Relaxed structures: amorphous Hf76Al18La6 oxynitride with 24% N

A learned potential made each cell by melting and quenching, and DFT then relaxed it at 0 K.

A cell of the glass, with its volume free (Al7Hf28La2N15O47), relaxed in r2SCAN+rVV10:
99
Lattice="10.8953 0 0 0 10.8953 0 0 0 10.8953" pbc="T T T"
O 7.362 3.727 0.184
O 3.338 1.882 0.331
O 1.434 10.78 0.354
O 4.266 9.844 0.638
Al 0.114 7.852 0.72
Hf 6.142 8.997 0.75
N 9.409 0.92 0.792
O 3.293 7.168 0.836
O 6.29 1.626 1.119
O 5.052 4.875 1.122
Hf 0.379 1.5 1.167
O 10.499 3.612 1.162
O 8.007 9.619 1.3
O 0.543 6.332 1.502
Hf 4.429 0.895 1.632
Hf 2.581 9.153 1.658
Hf 9.566 5.252 1.915
Hf 6.354 3.533 1.954
O 0.482 8.963 2.029
Hf 7.824 0.587 2.228
Hf 4.27 6.357 2.37
N 5.826 7.708 2.35
O 7.698 5.029 2.478
O 5.958 10.466 2.618
O 4.553 2.554 2.93
N 3.231 10.664 2.944
O 2.758 5.048 2.994
O 9.104 7.256 2.974
O 0.885 1.607 3.138
Al 1.242 5.885 3.066
O 7.422 2.307 3.437
N 3.261 8.005 3.37
O 10.668 5.01 3.571
Hf 7.16 6.743 3.557
Hf 9.978 9.244 3.609
N 8.999 0.089 3.826
Al 1.857 0.374 3.93
Hf 4.911 9.181 3.884
N 5.417 5.186 4.016
O 0.871 7.168 4.21
Hf 3.837 3.822 4.257
O 0.8 9.931 4.462
O 6.518 8.215 4.873
Hf 10.019 6.436 5.008
Hf 8.385 1.66 5.129
O 9.738 3.194 5.224
O 2.068 3.907 5.252
N 8.042 5.888 5.338
Hf 2.108 8.402 5.261
O 2.239 1.097 5.53
N 9.479 8.405 5.523
Hf 0.674 2.539 5.592
N 3.889 9.428 5.725
Hf 6.325 4.829 5.893
O 4.683 3.498 6.188
O 7.5 0.338 6.333
O 2.897 6.887 6.289
O 7.545 3.288 6.386
O 10.201 0.925 6.558
O 10.715 5.721 6.686
Hf 7.575 7.702 6.661
O 5.713 6.376 6.961
Hf 10.156 9.767 6.952
Hf 3.168 10.831 6.981
Hf 9.207 4.374 7.113
N 1.268 9.378 7.159
La 2.188 4.996 7.449
N 0.479 3.221 7.461
Hf 4.271 7.81 7.5
O 6.045 8.863 7.518
O 4.932 0.876 7.607
Al 4.883 2.64 7.758
Hf 6.707 10.661 8.018
N 8.125 5.978 8.067
N 8.58 8.935 8.175
Hf 10.453 1.731 8.497
O 2.078 0.864 8.584
O 3.479 9.47 8.586
O 6.221 3.149 8.74
O 3.484 3.225 8.666
O 8.245 1.076 9.013
N 9.277 3.424 8.994
N 3.775 6.497 8.955
O 10.546 10.603 9.038
Hf 1.59 9.867 9.311
Hf 8.501 7.256 9.554
Al 2.578 2.142 9.711
Al 7.687 2.731 9.653
O 1.37 5.44 9.744
La 5.672 5.289 9.78
O 6.776 10.187 10.041
O 0.831 2.446 10.161
Hf 10.705 4.324 10.181
Al 2.528 6.715 10.217
O 1.46 8.15 10.443
Hf 8.839 10.339 10.352
O 6.75 7.391 10.469
O 9.758 8.506 10.64
O 9.496 5.862 10.815

A cell of the glass, with its volume free (Al7Hf29La2N15O49), relaxed in r2SCAN+rVV10:
102
Lattice="10.7797 0 0 0 10.7797 0 0 0 10.7797" pbc="T T T"
O 6.384 7.378 0.011
O 1.219 9.024 0.346
O 3.158 2.503 0.494
O 8.421 5.415 0.484
Hf 2.31 7.139 0.582
N 2.281 5.05 0.867
Hf 5.739 9.408 0.945
La 2.612 0.109 1.153
O 3.816 8.387 1.396
Al 1.177 3.578 1.465
Hf 10.343 8.241 1.486
N 5.111 5.856 1.569
O 5.554 2.604 1.675
Hf 7.179 6.368 1.759
O 7.415 10.657 1.833
O 0.763 1.883 1.948
Hf 4.041 4.112 1.88
Hf 9.75 0.932 1.978
O 8.326 2.315 2.226
O 10.562 4.533 2.194
O 1.116 7.285 2.387
N 6.335 8.185 2.533
O 4.862 10.663 2.517
O 8.819 7.494 2.619
N 10.018 9.829 2.648
Al 4.603 7.373 2.751
Hf 6.446 1.421 2.976
N 2.291 3.755 3.235
Hf 7.889 9.295 3.341
Hf 8.967 3.711 3.517
Hf 1.166 5.594 3.5
N 2.137 0.252 3.64
N 7.668 5.345 3.567
O 3.238 6.414 3.585
O 4.885 4.095 3.737
O 10.204 1.178 4.039
Hf 1.243 2.144 4.12
Hf 3.899 10.442 4.421
O 5.084 1.294 4.506
O 4.416 8.365 4.454
N 7.316 2.885 4.594
Al 6.354 4.546 4.592
O 10.459 6.284 4.632
Hf 0.315 10.072 4.564
O 7.329 0.034 4.675
O 10.579 3.65 4.739
Hf 8.599 6.781 4.792
Al 2.89 7.432 5.093
O 7.011 8.107 5.121
O 9.32 8.953 5.083
Hf 3.488 4.409 5.207
O 1.804 8.821 5.265
O 2.231 2.821 5.731
N 2.016 5.839 5.71
N 5.43 5.62 5.864
Hf 6.416 1.759 5.988
Al 5.447 7.517 6.006
O 0.818 0.261 6.245
O 4.827 3.014 6.25
O 8.455 5.785 6.418
Hf 7.786 9.555 6.45
N 3.751 0.029 6.558
La 10.496 4.913 6.75
O 3.736 7.69 6.73
Hf 3.293 1.973 7.186
Hf 2.035 9.691 7.278
O 6.829 0.295 7.378
O 6.214 8.488 7.393
O 7.009 3.167 7.491
N 3.417 4.411 7.736
Hf 5.481 4.523 7.728
Hf 2.594 6.319 7.755
O 1.149 7.857 7.846
N 8.864 9.153 8.123
O 9.18 1.26 8.193
Hf 5.015 10.31 8.533
O 4.749 1.601 8.572
O 1.948 2.225 8.664
Al 8.142 2.631 8.659
O 6.129 6.124 8.728
O 9.516 3.7 8.811
O 1.098 5.225 8.777
O 0.643 10.406 8.822
O 3.282 9.514 8.885
O 9.293 6.653 8.955
Hf 7.436 7.671 9.038
Hf 0.101 1.602 9.2
Hf 10.576 8.437 9.213
Hf 8.296 10.613 9.572
Hf 2.602 3.998 9.748
O 3.493 6.619 9.726
N 6.583 9.606 9.785
O 7.263 1.808 9.956
N 4.84 4.153 10.043
Hf 10.074 5.137 10.222
Al 5.149 6.005 10.365
Hf 5.295 2.201 10.466
O 0.538 3.32 10.553
O 4.67 0.182 10.707
O 9.855 0.802 10.733
O 0.298 6.877 10.682
O 9.128 8.917 10.696

A cell of the glass, with its volume free (Al6Hf28La3N15O47), relaxed in r2SCAN+rVV10:
99
Lattice="10.8119 0 0 0 10.8119 0 0 0 10.8119" pbc="T T T"
Hf 6.324 8.162 0.034
O 7.914 1.53 0.236
O 8.536 5.006 0.192
O 4.829 5.458 0.234
Hf 3.28 9.889 0.179
N 10.171 0.055 0.326
N 6.027 3.145 0.283
Hf 10.635 8.741 0.316
O 10.017 3.015 0.734
O 1.822 8.452 0.692
O 4.672 0.406 0.853
O 2.297 5.839 0.874
Hf 0.595 1.5 1.084
N 4.544 8.291 1.181
Hf 8.014 3.338 1.272
O 7.542 7.247 1.306
Al 8.93 6.176 1.465
O 2.195 0.266 1.558
O 10.521 6.913 1.557
Hf 8.256 10.725 1.553
Hf 4.874 4.033 1.832
O 3.042 2.953 1.9
O 9.478 9.177 2.059
Hf 1.605 7.022 2.404
Hf 3.829 1.195 2.609
O 6.642 4.623 2.56
O 8.435 1.828 2.763
O 9.027 4.821 2.773
N 6.758 10.04 2.813
O 0.524 2.428 2.96
Hf 5.168 8.825 3.041
N 5.391 2.322 3.343
O 1.183 5.368 3.282
O 3.929 4.688 3.531
Al 9.634 8.509 3.655
Hf 1.94 3.686 3.796
O 3.082 7.613 3.779
O 5.871 7.144 3.877
O 0.504 8.067 3.851
O 4.074 10.354 3.962
Hf 9.666 3.093 4.051
Hf 7.465 5.653 4.14
O 2.972 1.955 4.407
O 8.61 7.287 4.454
La 7.114 0.717 4.635
Hf 4.313 6.222 4.811
O 9.039 9.742 4.783
O 1.298 10.459 4.879
Hf 4.677 3.145 5.119
O 0.425 3.666 5.19
O 9.333 1.562 5.309
N 8.588 4.333 5.451
Hf 1.726 8.094 5.535
Hf 3.074 0.246 5.635
O 3.163 4.48 5.749
N 5.963 5.199 5.722
Hf 10.479 0.042 5.978
N 6.227 2.404 6.242
N 3.577 7.174 6.415
Hf 8.438 8.375 6.365
Al 7.133 3.94 6.504
O 10.775 8.8 6.525
N 0.972 6.373 6.553
O 5.088 10.567 6.626
Hf 10.371 4.813 6.686
O 3.641 1.865 6.814
O 6.427 7.929 6.787
N 2.604 9.493 6.962
N 9.138 6.693 7.293
O 8.836 10.141 7.333
Al 5.424 1.334 7.494
Hf 2.643 5.471 7.472
Al 6.074 6.282 7.513
Hf 4.481 8.764 7.459
N 0.743 0.955 7.566
O 1.2 3.916 7.765
O 6.815 4.641 8.175
Hf 0.149 7.567 8.178
Al 1.63 10.312 8.275
Hf 2.313 2.264 8.487
O 9.611 4.299 8.529
O 4.551 5.98 8.45
O 6.842 0.917 8.565
La 9.265 0.912 9.034
O 4.717 2.137 9.016
Hf 8.503 5.931 9.144
O 1.844 6.614 9.097
O 3.145 4.119 9.166
O 6.783 7.011 9.206
O 0.592 9.283 9.214
O 2.766 0.266 9.384
Hf 5.155 4.15 9.475
N 4.319 8.653 9.489
N 9.86 7.237 9.908
O 1.331 2.376 10.253
Hf 6.041 1.173 10.374
La 0.586 4.612 10.412
Hf 3.467 6.838 10.383
O 7.147 9.978 10.76

A cell of the glass, with its volume free (Al7Hf28La2N15O47), relaxed in r2SCAN+rVV10:
99
Lattice="10.747 0 0 0 10.747 0 0 0 10.747" pbc="T T T"
Hf 8.69 7.106 0.048
Hf 9.131 10.163 0.023
O 1.189 3.295 0.077
O 1.385 6.091 0.226
Hf 5.693 8.238 0.35
N 10.416 8.516 0.322
O 6.545 3.38 0.609
N 6.724 6.366 0.633
O 4.051 6.915 0.573
O 9.244 3.089 0.939
Hf 10.605 4.634 0.898
Hf 5.086 5.114 0.904
Al 1.2 9.989 0.871
O 2.357 0.66 1.295
O 8.288 0.469 1.437
O 9.319 5.903 1.62
O 4.907 1.764 1.912
Hf 2.552 6.882 1.949
Hf 4.12 10.612 1.926
O 2.364 8.964 2.012
O 8.219 7.966 2.133
Al 8.84 1.915 2.184
La 2.451 2.817 2.218
N 5.466 9.089 2.213
Al 6.176 2.957 2.36
O 3.287 5.061 2.371
O 0.143 10.089 2.592
O 0.636 4.372 2.732
Hf 7.587 5.983 2.671
N 5.793 4.713 2.875
O 7.592 2.516 3.258
O 0.882 7.138 3.273
Hf 7.118 9.015 3.336
Al 1.11 8.88 3.408
O 10.007 1.769 3.552
O 3.815 7.197 3.65
Al 9.934 0.032 3.906
O 4.021 0.165 3.928
N 8.759 4.987 4.127
O 8.212 10.522 4.111
Hf 4.197 5.275 4.31
O 7.005 7.147 4.266
O 3.556 3.293 4.498
Hf 0.19 5.534 4.492
O 2.164 9.23 4.722
Hf 8.971 3.088 4.946
Hf 4.108 8.868 4.929
O 6.01 9.506 5.062
O 10.613 9.794 5.216
N 2.18 5.511 5.526
Hf 4.086 1.344 5.58
O 2.006 1.514 5.56
O 6.089 1.913 5.651
N 0.005 3.754 5.754
Hf 7.88 6.035 5.761
Hf 7.16 0.175 5.943
O 5.599 5.26 5.942
N 9.851 6.558 6.03
Hf 2.051 3.511 6.171
O 8.74 1.466 6.276
Hf 1.583 10.406 6.347
O 3.924 7.468 6.368
O 8.073 4.161 6.642
O 8.401 9.453 6.644
N 3.638 10.334 6.67
Hf 10.092 8.371 6.792
Al 2.243 6.766 6.995
O 4.112 2.85 7.107
Hf 6.05 3.501 7.129
O 7.089 7.234 7.322
N 1.381 8.49 7.459
O 0.339 0.575 7.731
Hf 5.205 6.553 7.72
O 6.191 10.57 7.702
Hf 10.3 4.482 7.827
Al 9.405 1.174 7.877
N 1.51 3.54 8.153
O 0.844 6.037 8.278
O 3.296 6.161 8.412
Hf 7.306 9.067 8.356
O 5.812 4.891 8.599
O 6.864 2.51 8.678
O 9.526 7.977 8.673
N 9.735 2.687 8.83
Hf 3.602 9.784 8.81
O 5.198 8.273 8.928
O 8.617 10.745 8.917
O 2.867 0.904 9.084
Hf 1.031 1.8 9.348
Hf 0.754 7.755 9.508
Hf 2.385 4.767 9.581
N 9.299 5.238 9.749
La 4.973 1.938 9.988
Hf 8.171 3.534 9.96
O 2.144 9.132 10.078
N 7.531 8.824 10.376
O 0.185 0.435 10.642
N 3.818 3.835 10.624
O 4.668 10.241 10.585

A cell of the glass, with its volume free (Al7Hf28La2N15O47), relaxed in r2SCAN+rVV10:
99
Lattice="10.7563 0 0 0 10.7563 0 0 0 10.7563" pbc="T T T"
O 9.897 9.762 0.239
O 1.647 3.203 0.358
Hf 3.117 8.972 0.389
O 7.106 1.072 0.578
O 8.612 7.075 0.649
N 2.14 0.191 0.749
O 1.171 8.34 0.673
O 4.312 1.987 0.88
Hf 6.16 2.888 1.096
O 10.143 1.224 1.292
N 4.693 10.045 1.299
O 2.405 5.788 1.374
Hf 4.403 6.033 1.358
O 9.886 3.962 1.623
Hf 0.507 10.017 1.907
Hf 0.719 2.568 2.031
Hf 8.233 0.704 2.244
O 5.205 4.316 2.206
O 3.602 7.858 2.203
Al 7.958 7.024 2.254
O 6.139 7.083 2.337
O 7.207 9.634 2.299
Hf 3.567 0.663 2.397
O 7.617 2.726 2.473
Hf 5.303 8.936 2.921
O 1.563 0.801 3.105
O 9.654 10.274 3.109
Al 8.829 3.856 3.153
N 8.014 5.475 3.214
O 1.248 8.649 3.237
O 2.01 3.534 3.292
Hf 2.079 6.772 3.354
O 4.741 1.934 3.519
O 8.847 7.819 3.56
O 10.228 2.598 3.654
O 0.296 5.735 3.767
N 4.024 5.848 3.777
O 3.984 10.093 3.941
Hf 3.907 3.842 4.031
Hf 6.174 5.691 4.167
N 7.665 0.883 4.278
Hf 8.379 9.535 4.581
Al 6.116 1.872 4.678
O 6.355 8.902 4.8
Hf 0.632 3.976 4.87
Hf 9.273 6.236 4.879
N 5.938 3.767 4.986
N 9.093 4.048 5.169
La 2.008 9.594 5.249
Hf 9.373 1.721 5.388
O 2.069 7.125 5.374
O 10.122 10.517 5.627
O 2.659 3.896 5.769
N 7.233 6.146 5.906
O 9.145 7.983 6.091
O 5.492 1.143 6.227
N 0.361 2.479 6.338
O 0.165 5.394 6.392
Hf 7.368 4.107 6.525
Hf 5.658 9.739 6.505
O 7.819 10.218 6.614
O 3.968 8.717 6.738
O 2.757 0.5 6.757
N 8.373 2.328 7.056
Hf 2.142 5.882 7.079
Hf 2.167 2.42 7.248
Hf 9.825 9.406 7.343
O 4.159 5.707 7.477
O 1.001 9.26 7.586
Al 7.837 0.793 7.808
Al 5.348 1.897 7.841
Hf 10.19 3.789 7.752
Hf 7.595 7.013 7.779
O 5.944 3.534 7.972
N 6.262 8.615 8.102
O 8.588 5.104 8.154
Al 2.232 10.354 8.209
N 1.535 4.123 8.354
Hf 4.398 7.586 8.465
O 6.303 0.677 8.649
O 3.835 2.198 8.612
O 9.142 0.053 8.708
O 9.229 7.974 8.732
Al 5.075 4.825 8.784
N 1.345 1.067 8.942
O 6.151 6.195 8.881
N 2.254 6.853 8.868
O 3.473 9.582 9.218
N 9.746 2.91 9.618
Hf 10.35 1.011 9.988
Hf 1.909 5.258 10.108
Hf 2.78 1.805 10.317
O 4.088 4.828 10.273
O 10.66 5.764 10.288
Hf 10.208 7.776 10.469
La 6.491 9.744 10.457
Hf 9.054 4.489 10.616
O 4.618 7.612 10.577
O 7.071 4.168 10.724

A cell of the glass, with its volume free (Al7Hf29La2N15O49), relaxed in r2SCAN+rVV10:
102
Lattice="10.7954 0 0 0 10.7954 0 0 0 10.7954" pbc="T T T"
Hf 5.582 8.675 0.082
O 6.166 1.239 0.276
O 1.226 1.671 0.344
O 2.356 4.145 0.489
Hf 8.081 1.597 0.57
O 10.017 4.062 0.589
O 2.166 7.076 0.562
N 7.476 8.913 0.846
O 0.837 9.444 0.782
Al 8.34 4.451 0.89
N 4.933 4.447 1.048
O 3.912 1.526 1.073
O 9.704 0.478 1.242
N 4.89 7.163 1.33
Hf 2.485 10.75 1.324
O 4.53 9.837 1.54
Al 5.416 0.579 1.791
O 9.737 8.001 1.752
O 7.877 5.767 2.012
Hf 1.041 7.857 2.143
N 8.235 2.949 2.178
O 0.359 5.821 2.166
Hf 8.683 9.76 2.241
O 7.203 0.465 2.345
Hf 5.9 5.645 2.427
La 10.688 2.73 2.491
La 3.563 3.207 2.715
O 1.547 1.031 2.805
N 2.223 9.362 2.938
Hf 4.043 8.243 3.042
O 2.623 6.712 3.23
O 5.009 1.393 3.38
Hf 9.155 6.668 3.366
O 5.716 3.983 3.597
Hf 6.957 2.388 3.696
O 8.23 8.575 3.844
N 1.683 3.636 4.035
O 5.294 6.805 4.001
O 9.986 10.569 3.992
Al 1.114 10.595 4.102
Hf 1.272 5.586 4.181
O 0.089 7.465 4.235
O 10.015 4.996 4.295
O 4.784 9.54 4.304
O 7.86 6.132 4.821
N 6.908 0.641 5.139
Hf 4.883 0.413 5.25
O 7.853 3.179 5.318
Hf 8.403 9.976 5.327
O 1.797 1.035 5.483
O 1.235 9.442 5.487
Al 1.445 2.775 5.618
Hf 6.152 6.814 5.836
Hf 8.952 4.769 6.047
O 5.094 2.381 6.099
O 1.844 6.191 6.096
O 10.625 3.194 6.274
Hf 0.332 7.805 6.332
O 6.967 8.676 6.297
O 4.604 8.025 6.527
O 4.662 5.437 6.704
O 8.995 0.824 6.804
O 9.563 9.045 6.802
Hf 7.169 1.902 6.863
O 2.339 3.66 6.89
O 10.395 5.864 7.101
Hf 1.944 10.409 7.125
O 7.363 5.76 7.188
N 3.986 10.654 7.23
Hf 4.286 3.563 7.486
Hf 3.336 6.872 7.566
Al 1.148 4.917 7.703
N 1.71 8.38 7.733
O 8.481 3.526 7.807
O 6.788 0.125 7.852
Hf 5.568 9.2 7.88
Hf 10.173 2.373 8.113
O 0.661 0.792 8.221
Hf 8.633 10.226 8.337
O 6.114 2.847 8.382
Hf 7.109 4.717 8.854
N 2.203 5.904 9.034
O 7.403 8.609 9.049
Al 3.756 0.416 9.084
N 0.604 3.717 9.098
N 3.568 2.306 9.195
O 5.05 4.749 9.266
N 4.575 7.573 9.258
N 9.125 1.118 9.536
O 10.04 9.247 9.534
O 5.08 10.217 9.671
Hf 1.464 8.249 9.758
N 2.292 10.269 9.821
Al 2 2.844 10.032
O 8.03 5.876 10.239
O 10.623 6.954 10.172
Hf 0.138 0.198 10.284
Hf 8.739 7.79 10.449
Hf 5.158 2.9 10.47
O 7.379 3.446 10.529
Hf 3.902 5.973 10.633
Hf 0.719 5.262 10.757
